Relaxed structures from a DFT study of these cases:
- Al (Fm-3m)
- pseudomorphic Al on Pt(100)

They can include metastable forms and reference structures, such as a clean host or a free molecule. Learned potentials proposed many of the starting structures, and made any amorphous part.

Whole layers (AlPt9, net moment 1.3 μB), relaxed in r2SCAN+rVV10 with the first 2 atoms held:
10
Lattice="2.7759 0 0 0 2.7759 0 0 0 37.7" pbc="T T F"
Pt 0 0 2
Pt 1.388 1.388 3.963
Pt 2.774 2.774 5.913
Pt 1.385 1.385 7.877
Pt 2.771 2.771 9.841
Pt 1.382 1.382 11.802
Pt 2.769 2.769 13.76
Pt 1.381 1.381 15.73
Pt 2.768 2.768 17.83
Al 1.381 1.381 19.496

Whole layers (AlPt9), relaxed in PBEsol with the first 2 atoms held:
10
Lattice="2.7707 0 0 0 2.7707 0 0 0 37.6299" pbc="T T F"
Pt 0 0 1.996
Pt 1.385 1.385 3.955
Pt 2.77 2.77 5.902
Pt 1.385 1.385 7.861
Pt 2.769 2.769 9.821
Pt 1.384 1.384 11.778
Pt 2.769 2.769 13.733
Pt 1.383 1.383 15.695
Pt 2.768 2.768 17.778
Al 1.383 1.383 19.464

Whole layers (AlPt9), relaxed in rev-vdW-DF2 with the first 2 atoms held:
10
Lattice="2.7964 0 0 0 2.7964 0 0 0 37.9786" pbc="T T F"
Pt 0 0 2.015
Pt 1.398 1.398 3.992
Pt 2.796 2.796 5.957
Pt 1.397 1.397 7.935
Pt 2.794 2.794 9.913
Pt 1.395 1.395 11.889
Pt 2.793 2.793 13.861
Pt 1.394 1.394 15.843
Pt 2.792 2.792 17.953
Al 1.394 1.394 19.637

Whole layers (AlPt9), relaxed in RPBE with the first 2 atoms held:
10
Lattice="2.8235 0 0 0 2.8235 0 0 0 38.3462" pbc="T T F"
Pt 0 0 2.034
Pt 1.412 1.412 4.031
Pt 2.823 2.823 6.013
Pt 1.41 1.41 8.009
Pt 2.821 2.821 10.007
Pt 1.409 1.409 12.002
Pt 2.821 2.821 13.993
Pt 1.409 1.409 15.993
Pt 2.82 2.82 18.13
Al 1.408 1.408 19.815

Whole layers (Al2Pt9, net moment 1.1 μB), relaxed in r2SCAN+rVV10 with the first 2 atoms held:
11
Lattice="2.7759 0 0 0 2.7759 0 0 0 37.7" pbc="T T F"
Pt 0 0 2
Pt 1.388 1.388 3.963
Pt 0 0 5.915
Pt 1.388 1.388 7.879
Pt 0 0 9.845
Pt 1.388 1.388 11.806
Pt 0 0 13.766
Pt 1.388 1.388 15.738
Pt 0 0 17.834
Al 1.388 1.388 19.49
Al 0 0 21.567

Whole layers (Al2Pt9), relaxed in PBEsol with the first 2 atoms held:
11
Lattice="2.7707 0 0 0 2.7707 0 0 0 37.6299" pbc="T T F"
Pt 0 0 1.996
Pt 1.385 1.385 3.955
Pt 0 0 5.903
Pt 1.385 1.385 7.862
Pt 0 0 9.823
Pt 1.385 1.385 11.78
Pt 0 0 13.738
Pt 1.385 1.385 15.703
Pt 0 0 17.785
Al 1.385 1.385 19.449
Al 0 0 21.554

Whole layers (Al2Pt9), relaxed in rev-vdW-DF2 with the first 2 atoms held:
11
Lattice="2.7964 0 0 0 2.7964 0 0 0 37.9786" pbc="T T F"
Pt 0 0 2.015
Pt 1.398 1.398 3.992
Pt 0 0 5.957
Pt 1.398 1.398 7.934
Pt 0 0 9.913
Pt 1.398 1.398 11.888
Pt 0 0 13.863
Pt 1.398 1.398 15.849
Pt 0 0 17.957
Al 1.398 1.398 19.613
Al 0 0 21.735

Whole layers (Al2Pt9), relaxed in RPBE with the first 2 atoms held:
11
Lattice="2.8235 0 0 0 2.8235 0 0 0 38.3462" pbc="T T F"
Pt 0 0 2.034
Pt 1.412 1.412 4.031
Pt 0 0 6.015
Pt 1.411 1.411 8.012
Pt 2.823 2.823 10.011
Pt 1.411 1.411 12.007
Pt 2.823 2.823 14.002
Pt 1.411 1.411 16.007
Pt 2.822 2.822 18.141
Al 1.411 1.411 19.806
Al 2.822 2.822 21.935

Whole layers (Al3Pt9, net moment 1 μB), relaxed in r2SCAN+rVV10 with the first 2 atoms held:
12
Lattice="2.7759 0 0 0 2.7759 0 0 0 37.7" pbc="T T F"
Pt 0 0 2
Pt 1.388 1.388 3.963
Pt 0 0 5.915
Pt 1.388 1.388 7.88
Pt 0 0 9.846
Pt 1.388 1.388 11.807
Pt 0 0 13.767
Pt 1.388 1.388 15.741
Pt 0 0 17.837
Al 1.388 1.388 19.486
Al 0 0 21.593
Al 1.388 1.388 23.699

Whole layers (Al3Pt9), relaxed in PBEsol with the first 2 atoms held:
12
Lattice="2.7707 0 0 0 2.7707 0 0 0 37.6299" pbc="T T F"
Pt 0 0 1.996
Pt 1.385 1.385 3.955
Pt 0 0 5.902
Pt 1.385 1.385 7.86
Pt 0 0 9.82
Pt 1.386 1.386 11.777
Pt 0 0 13.735
Pt 1.386 1.386 15.701
Pt 0 0 17.782
Al 1.386 1.386 19.442
Al 0 0 21.563
Al 1.386 1.386 23.691

Whole layers (Al3Pt9), relaxed in rev-vdW-DF2 with the first 2 atoms held:
12
Lattice="2.7964 0 0 0 2.7964 0 0 0 37.9786" pbc="T T F"
Pt 0 0 2.015
Pt 1.398 1.398 3.992
Pt 0 0 5.958
Pt 1.398 1.398 7.935
Pt 0 0 9.913
Pt 1.398 1.398 11.888
Pt 0 0 13.864
Pt 1.398 1.398 15.851
Pt 0 0 17.959
Al 1.398 1.398 19.611
Al 0 0 21.743
Al 1.398 1.398 23.905

Whole layers (Al3Pt9), relaxed in RPBE with the first 2 atoms held:
12
Lattice="2.8235 0 0 0 2.8235 0 0 0 38.3462" pbc="T T F"
Pt 0 0 2.034
Pt 1.412 1.412 4.031
Pt 0 0 6.014
Pt 1.412 1.412 8.01
Pt 0 0 10.008
Pt 1.412 1.412 12.003
Pt 0 0 13.998
Pt 1.412 1.412 16.003
Pt 0 0 18.137
Al 1.412 1.412 19.798
Al 0 0 21.945
Al 1.412 1.412 24.103

Whole layers (AlPt9), relaxed in r2SCAN+rVV10 with the first 2 atoms held:
10
Lattice="2.7759 0 0 0 2.7759 0 0 0 37.7" pbc="T T F"
Pt 0 0 2
Pt 1.388 1.388 3.963
Pt 2.775 2.775 5.913
Pt 1.387 1.387 7.874
Pt 2.775 2.775 9.835
Pt 1.387 1.387 11.795
Pt 2.775 2.775 13.77
Pt 1.387 1.387 15.847
Al 2.775 2.775 17.579
Pt 1.387 1.387 19.192

Whole layers (AlPt9), relaxed in PBEsol with the first 2 atoms held:
10
Lattice="2.7707 0 0 0 2.7707 0 0 0 37.6299" pbc="T T F"
Pt 0 0 1.996
Pt 1.385 1.385 3.955
Pt 0 0 5.902
Pt 1.385 1.385 7.86
Pt 0 0 9.818
Pt 1.385 1.385 11.775
Pt 0 0 13.742
Pt 1.385 1.385 15.807
Al 0 0 17.548
Pt 1.385 1.385 19.167

Whole layers (AlPt9), relaxed in rev-vdW-DF2 with the first 2 atoms held:
10
Lattice="2.7964 0 0 0 2.7964 0 0 0 37.9786" pbc="T T F"
Pt 0 0 2.015
Pt 1.398 1.398 3.992
Pt 0 0 5.957
Pt 1.398 1.398 7.931
Pt 0 0 9.906
Pt 1.398 1.398 11.88
Pt 0 0 13.867
Pt 1.398 1.398 15.957
Al 2.796 2.796 17.695
Pt 1.398 1.398 19.313

Whole layers (AlPt9), relaxed in RPBE with the first 2 atoms held:
10
Lattice="2.8235 0 0 0 2.8235 0 0 0 38.3462" pbc="T T F"
Pt 0 0 2.034
Pt 1.412 1.412 4.031
Pt 0 0 6.014
Pt 1.412 1.412 8.009
Pt 0 0 10.005
Pt 1.412 1.412 11.999
Pt 2.823 2.823 14.005
Pt 1.411 1.411 16.122
Al 2.823 2.823 17.875
Pt 1.411 1.411 19.507
